Relaxed crystal structures

W8MnAl (P4/m), relaxed in r2SCAN:
{"group": "P4/m", "cell": {"a": 7.007, "c": 3.176}, "sites": [["Al", "1a", 0, 0, 0], ["Mn", "1d", 0.5, 0.5, 0.5], ["W", "4j", 0.1969, 0.394, 0], ["W", "4k", 0.3053, 0.1069, 0.5]]}

Ti7Al3B20 (P6/mmm), relaxed in r2SCAN:
{"group": "P6/mmm", "cell": {"a": 3.006, "c": 32.647}, "sites": [["Al", "1a", 0, 0, 0], ["Al", "2e", 0, 0, 0.3002], ["Ti", "2e", 0, 0, 0.1015], ["Ti", "2e", 0, 0, 0.1987], ["Ti", "2e", 0, 0, 0.4016], ["Ti", "1b", 0, 0, 0.5], ["B", "4h", "1/3", "2/3", 0.0497], ["B", "4h", "1/3", "2/3", 0.1501], ["B", "4h", "1/3", "2/3", 0.2505], ["B", "4h", "1/3", "2/3", 0.35], ["B", "4h", "1/3", "2/3", 0.4506]]}

Cr4AlB5 (Cmcm), relaxed in r2SCAN:
{"group": "Cmcm", "cell": {"a": 2.959, "b": 39.939, "c": 2.916}, "sites": [["Al", "4c", 0, 0.8669, 0.25], ["Cr", "4c", 0, 0.4669, 0.25], ["Cr", "4c", 0, 0.592, 0.25], ["Cr", "4c", 0, 0.6739, 0.25], ["Cr", "4c", 0, 0.2701, 0.25], ["B", "4c", 0, 0.0108, 0.25], ["B", "4c", 0, 0.0539, 0.25], ["B", "4c", 0, 0.9226, 0.25], ["B", "4c", 0, 0.8111, 0.25], ["B", "4c", 0, 0.2136, 0.25]]}

Ti7Al3B20 (Pmmm), relaxed in r2SCAN:
{"group": "Pmmm", "cell": {"a": 15.062, "b": 5.218, "c": 3.223}, "sites": [["Al", "1a", 0, 0, 0], ["Al", "2k", 0.3001, 0.5, 0], ["Ti", "2i", 0.1998, 0, 0], ["Ti", "2i", 0.3996, 0, 0], ["Ti", "2k", 0.0999, 0.5, 0], ["Ti", "1f", 0.5, 0.5, 0], ["B", "2n", 0, 0.3328, 0.5], ["B", "4z", 0.2001, 0.3338, 0.5], ["B", "4z", 0.3997, 0.3336, 0.5], ["B", "4z", 0.0997, 0.1662, 0.5], ["B", "4z", 0.2998, 0.1673, 0.5], ["B", "2p", 0.5, 0.1669, 0.5]]}

Cr4AlB5 (Amm2), relaxed in r2SCAN:
{"group": "Amm2", "cell": {"a": 2.921, "b": 2.958, "c": 39.987}, "sites": [["Al", "2a", 0, 0, 0], ["Al", "2a", 0, 0, 0.2014], ["Cr", "2b", 0.5, 0, 0.5405], ["Cr", "2a", 0, 0, 0.6006], ["Cr", "2b", 0.5, 0, 0.6607], ["Cr", "2b", 0.5, 0, 0.7419], ["Cr", "2a", 0, 0, 0.7981], ["Cr", "2b", 0.5, 0, 0.3389], ["Cr", "2a", 0, 0, 0.3991], ["Cr", "2b", 0.5, 0, 0.4594], ["B", "2a", 0, 0, 0.0558], ["B", "2b", 0.5, 0, 0.079], ["B", "2b", 0.5, 0, 0.1222], ["B", "2a", 0, 0, 0.1455], ["B", "2a", 0, 0, 0.2574], ["B", "2b", 0.5, 0, 0.2822], ["B", "2a", 0, 0, 0.8542], ["B", "2b", 0.5, 0, 0.8781], ["B", "2b", 0.5, 0, 0.921], ["B", "2a", 0, 0, 0.9442]]}
